Relaxed surfaces of HfB2 (P6/mmm)

Miller indices refer to the conventional cell with roughly a = 3.1 Å, c = 3.5 Å. A slab's termination, or an adsorbate's site, needn't be the most stable one. Unless it was free, the lattice is the bulk crystal's, which may come from another functional.

A (10-11) slab with O added as an adsorbate (B24Hf12O), relaxed in RPBE with the first 18 atoms held:
37
Lattice="4.7438 4.4506 0 -4.7438 4.4506 0 0 0 22.1961" pbc="T T F"
B -3.163 5.404 6.359
B 0 5.404 6.359
B 3.163 5.404 6.359
Hf 0 2.787 6.608
Hf -1.581 7.237 6.608
Hf 1.581 7.237 6.608
B 0 0.324 6.876
B -1.581 4.775 6.876
B 1.581 4.775 6.876
B -1.581 3.607 8.384
B 1.581 3.607 8.384
B 0 8.057 8.384
Hf -3.163 5.542 8.797
Hf 0 5.542 8.797
Hf 3.163 5.542 8.797
B -3.163 3.023 9.092
B 0 3.023 9.092
B 3.163 3.023 9.092
B 0 1.904 10.596
B -1.587 6.354 10.597
B 1.587 6.354 10.597
Hf -1.578 3.837 10.887
Hf 1.578 3.837 10.887
Hf 0 8.275 10.911
B -3.172 5.768 11.306
B 0 5.785 11.322
B 3.172 5.768 11.306
B -3.145 4.649 12.792
B 0 4.586 12.771
B 3.145 4.649 12.792
Hf 0 2.172 13.082
Hf -1.577 6.593 13.112
Hf 1.577 6.593 13.112
B -1.587 3.992 13.322
B 1.587 3.992 13.322
B 0 8.541 13.429
O 0 7.424 14.366

A (10-11) slab with Cl added as an adsorbate (B24ClHf12), relaxed in r2SCAN with the first 18 atoms held:
37
Lattice="4.7047 4.414 0 -4.7047 4.414 0 0 0 22.1369" pbc="T T F"
B -3.136 5.364 6.359
B 0 5.364 6.359
B 3.136 5.364 6.359
Hf 0 2.762 6.605
Hf -1.568 7.176 6.605
Hf 1.568 7.176 6.605
B 0 0.322 6.873
B -1.568 4.736 6.873
B 1.568 4.736 6.873
B -1.568 3.577 8.366
B 1.568 3.577 8.366
B 0 7.992 8.366
Hf -3.136 5.497 8.776
Hf 0 5.497 8.776
Hf 3.136 5.497 8.776
B -3.136 2.997 9.069
B 0 2.997 9.069
B 3.136 2.997 9.069
B -0.003 1.887 10.565
B -1.565 6.301 10.565
B 1.568 6.306 10.555
Hf -1.571 3.809 10.852
Hf 1.568 3.792 10.885
Hf 0.003 8.223 10.852
B -3.136 5.726 11.274
B 0.011 5.728 11.259
B 3.126 5.728 11.259
B -3.136 4.579 12.74
B -0.019 4.62 12.754
B 3.155 4.62 12.754
Hf -0.035 2.115 13.006
Hf -1.533 6.529 13.006
Hf 1.568 6.585 13.009
B -1.563 3.979 13.286
B 1.568 4.137 13.305
B -0.006 8.393 13.286
Cl 1.568 3.004 14.913

A (10-11) slab with Cl added as an adsorbate (B24ClHf12), relaxed in r2SCAN with the first 18 atoms held:
37
Lattice="4.7047 4.414 0 -4.7047 4.414 0 0 0 22.1369" pbc="T T F"
B -3.136 5.364 6.359
B 0 5.364 6.359
B 3.136 5.364 6.359
Hf 0 2.762 6.605
Hf -1.568 7.176 6.605
Hf 1.568 7.176 6.605
B 0 0.322 6.873
B -1.568 4.736 6.873
B 1.568 4.736 6.873
B -1.568 3.577 8.366
B 1.568 3.577 8.366
B 0 7.992 8.366
Hf -3.136 5.497 8.776
Hf 0 5.497 8.776
Hf 3.136 5.497 8.776
B -3.136 2.997 9.069
B 0 2.997 9.069
B 3.136 2.997 9.069
B 0 1.898 10.571
B -1.574 6.304 10.569
B 1.574 6.304 10.569
Hf 0 8.226 10.843
Hf -1.568 3.807 10.85
Hf 1.568 3.807 10.85
B -3.149 5.734 11.277
B 0 5.727 11.264
B 3.149 5.734 11.277
B -3.137 4.553 12.7
B 0 4.571 12.744
B 3.137 4.553 12.7
Hf -1.555 6.551 13.034
Hf 1.555 6.551 13.034
B -1.583 3.984 13.228
B 1.583 3.984 13.228
B 0 8.32 13.236
Hf 0 2.15 13.326
Cl 0 1.819 15.663
